Relaxed structures from a DFT study of cyclo[CCCCHCHCH] adsorbed on Mo(321)

They can include metastable forms and reference structures, such as a clean host or a free molecule. Learned potentials proposed many of the starting structures, and made any amorphous part.

A slab (C6H3Mo66), relaxed in rev-vdW-DF2 with the first 30 atoms held:
75
Lattice="9.9571 0 0 -1.9914 11.1768 0 0 0 25" pbc="T T F"
Mo 0 0 6
Mo 7.966 1.863 6
Mo 5.974 3.726 6
Mo 3.983 5.588 6
Mo 1.991 7.451 6
Mo 0 9.314 6
Mo 2.987 0.532 6.841
Mo 0.996 2.395 6.841
Mo 8.961 4.258 6.841
Mo 6.97 6.121 6.841
Mo 4.978 7.983 6.841
Mo 2.987 9.846 6.841
Mo 5.974 1.065 7.683
Mo 3.983 2.927 7.683
Mo 1.991 4.79 7.683
Mo 0 6.653 7.683
Mo 7.966 8.516 7.683
Mo 5.974 10.379 7.683
Mo 8.961 1.597 8.525
Mo 6.97 3.46 8.525
Mo 4.978 5.322 8.525
Mo 2.987 7.185 8.525
Mo 0.996 9.048 8.525
Mo -0.996 10.911 8.525
Mo 3.983 0.266 9.366
Mo 1.991 2.129 9.366
Mo 0 3.992 9.366
Mo 7.966 5.854 9.366
Mo 5.974 7.717 9.366
Mo 3.983 9.58 9.366
Mo 6.988 0.792 10.21
Mo 4.996 2.655 10.227
Mo 3.006 4.513 10.196
Mo 1.023 6.383 10.228
Mo -0.977 8.245 10.211
Mo 6.982 10.105 10.215
Mo 0.035 1.302 11.059
Mo 8.003 3.175 11.072
Mo 6.02 5.052 11.071
Mo 4.02 6.892 11.092
Mo 2.029 8.764 11.067
Mo 0.032 10.614 11.06
Mo 3.005 1.835 11.88
Mo 1.018 3.718 11.864
Mo -0.944 5.582 11.887
Mo 7.027 7.433 11.894
Mo 5.01 9.299 11.911
Mo 3.006 11.159 11.925
Mo 3.953 4.208 12.705
Mo 7.986 0.517 12.772
Mo 6.063 2.335 12.784
Mo 2.004 6.106 12.782
Mo 0.021 7.984 12.786
Mo 7.985 9.829 12.766
Mo 0.994 1.046 13.478
Mo 9.028 2.928 13.463
Mo 2.916 8.616 13.509
Mo 0.932 10.398 13.503
Mo 6.926 4.754 13.553
Mo 4.889 6.769 13.62
Mo -0.06 5.3 14.215
Mo 7.955 7.163 14.205
Mo 5.935 9.034 14.235
Mo 3.934 10.869 14.242
Mo 3.938 1.663 14.306
Mo 1.966 3.475 14.32
C 5.022 4.813 14.479
C 5.511 3.466 14.747
C 3.763 5.365 14.851
C 4.908 2.851 15.914
C 3.049 4.625 15.881
C 3.602 3.337 16.306
H 5.454 2.158 16.562
H 2.357 5.14 16.554
H 3.139 2.876 17.182

A slab (C6H3Mo66), relaxed in rev-vdW-DF2 with the first 30 atoms held:
75
Lattice="9.9571 0 0 -1.9914 11.1768 0 0 0 25" pbc="T T F"
Mo 0 0 6
Mo 7.966 1.863 6
Mo 5.974 3.726 6
Mo 3.983 5.588 6
Mo 1.991 7.451 6
Mo 0 9.314 6
Mo 2.987 0.532 6.841
Mo 0.996 2.395 6.841
Mo 8.961 4.258 6.841
Mo 6.97 6.121 6.841
Mo 4.978 7.983 6.841
Mo 2.987 9.846 6.841
Mo 5.974 1.065 7.683
Mo 3.983 2.927 7.683
Mo 1.991 4.79 7.683
Mo 0 6.653 7.683
Mo 7.966 8.516 7.683
Mo 5.974 10.379 7.683
Mo 8.961 1.597 8.525
Mo 6.97 3.46 8.525
Mo 4.978 5.322 8.525
Mo 2.987 7.185 8.525
Mo 0.996 9.048 8.525
Mo -0.996 10.911 8.525
Mo 3.983 0.266 9.366
Mo 1.991 2.129 9.366
Mo 0 3.992 9.366
Mo 7.966 5.854 9.366
Mo 5.974 7.717 9.366
Mo 3.983 9.58 9.366
Mo 6.977 0.799 10.216
Mo 4.989 2.661 10.177
Mo 3.006 4.532 10.211
Mo 1.018 6.39 10.221
Mo -0.973 8.243 10.219
Mo 6.99 10.101 10.206
Mo 0.032 1.313 11.053
Mo 8 3.158 11.075
Mo 6.011 5.026 11.068
Mo 4.027 6.904 11.065
Mo 2.037 8.763 11.078
Mo 0.049 10.616 11.07
Mo 2.981 1.881 11.829
Mo 4.976 0.017 11.891
Mo 1.028 3.729 11.898
Mo -0.96 5.545 11.908
Mo 7.014 7.426 11.9
Mo 5.009 9.307 11.937
Mo 8.05 0.51 12.718
Mo 3.975 4.234 12.75
Mo 5.948 2.384 12.784
Mo 2.01 6.139 12.776
Mo 0.024 7.962 12.778
Mo 8.02 9.815 12.771
Mo 1.046 1.097 13.436
Mo 6.924 4.825 13.482
Mo 4.955 6.676 13.484
Mo 2.965 8.523 13.491
Mo 1.043 10.422 13.487
Mo 8.868 2.87 13.57
Mo 1.964 3.44 14.245
Mo -0.048 5.264 14.213
Mo 7.951 7.146 14.235
Mo 6.004 8.969 14.245
Mo 3.9 1.723 14.321
Mo 4.088 10.914 14.4
C 7.585 1.436 14.854
C 6.19 1.907 14.928
C 7.923 0.336 15.752
C 5.244 1.301 15.84
H 6.967 11.149 15.759
C 4.987 10.921 16.639
C 5.634 0.204 16.664
H 5.303 10.098 17.285
H 2.907 10.871 17.287

A slab (C6H3Mo66), relaxed in rev-vdW-DF2 with the first 30 atoms held:
75
Lattice="9.9571 0 0 -1.9914 11.1768 0 0 0 25" pbc="T T F"
Mo 0 0 6
Mo 7.966 1.863 6
Mo 5.974 3.726 6
Mo 3.983 5.588 6
Mo 1.991 7.451 6
Mo 0 9.314 6
Mo 2.987 0.532 6.841
Mo 0.996 2.395 6.841
Mo 8.961 4.258 6.841
Mo 6.97 6.121 6.841
Mo 4.978 7.983 6.841
Mo 2.987 9.846 6.841
Mo 5.974 1.065 7.683
Mo 3.983 2.927 7.683
Mo 1.991 4.79 7.683
Mo 0 6.653 7.683
Mo 7.966 8.516 7.683
Mo 5.974 10.379 7.683
Mo 8.961 1.597 8.525
Mo 6.97 3.46 8.525
Mo 4.978 5.322 8.525
Mo 2.987 7.185 8.525
Mo 0.996 9.048 8.525
Mo -0.996 10.911 8.525
Mo 3.983 0.266 9.366
Mo 1.991 2.129 9.366
Mo 0 3.992 9.366
Mo 7.966 5.854 9.366
Mo 5.974 7.717 9.366
Mo 3.983 9.58 9.366
Mo 6.985 0.793 10.21
Mo 4.999 2.652 10.211
Mo 3.002 4.521 10.234
Mo 1.023 6.377 10.205
Mo -0.971 8.239 10.223
Mo 6.99 10.106 10.206
Mo 0.038 1.301 11.066
Mo 8.002 3.168 11.069
Mo 6.012 5.05 11.074
Mo 4.022 6.901 11.066
Mo 2.023 8.75 11.06
Mo 0.04 10.617 11.062
Mo 3.021 1.825 11.9
Mo 1.006 3.699 11.923
Mo -0.971 5.585 11.892
Mo 7.006 7.449 11.905
Mo 5.026 9.289 11.899
Mo 3.029 11.133 11.906
Mo 2.034 6.12 12.732
Mo 7.984 0.537 12.751
Mo 5.993 2.38 12.773
Mo 4.075 4.186 12.787
Mo 0.01 7.969 12.757
Mo 7.985 9.862 12.77
Mo 0.95 1.038 13.507
Mo 8.935 2.905 13.484
Mo 7 4.81 13.469
Mo 0.949 10.419 13.481
Mo 4.916 6.685 13.566
Mo 2.946 8.569 13.625
Mo 3.945 1.531 14.235
Mo 2.028 3.428 14.229
Mo 5.98 9.073 14.22
Mo 3.975 10.927 14.218
Mo -0.129 5.453 14.295
Mo 7.886 7.216 14.254
C 3.387 5.222 14.668
C 1.94 5.457 14.833
C 1.379 6.731 15.118
C 4.179 6.051 15.579
C 2.275 7.732 15.649
C 3.647 7.341 15.903
H 5.032 5.649 16.131
H 1.879 8.6 16.183
H 4.236 7.983 16.566
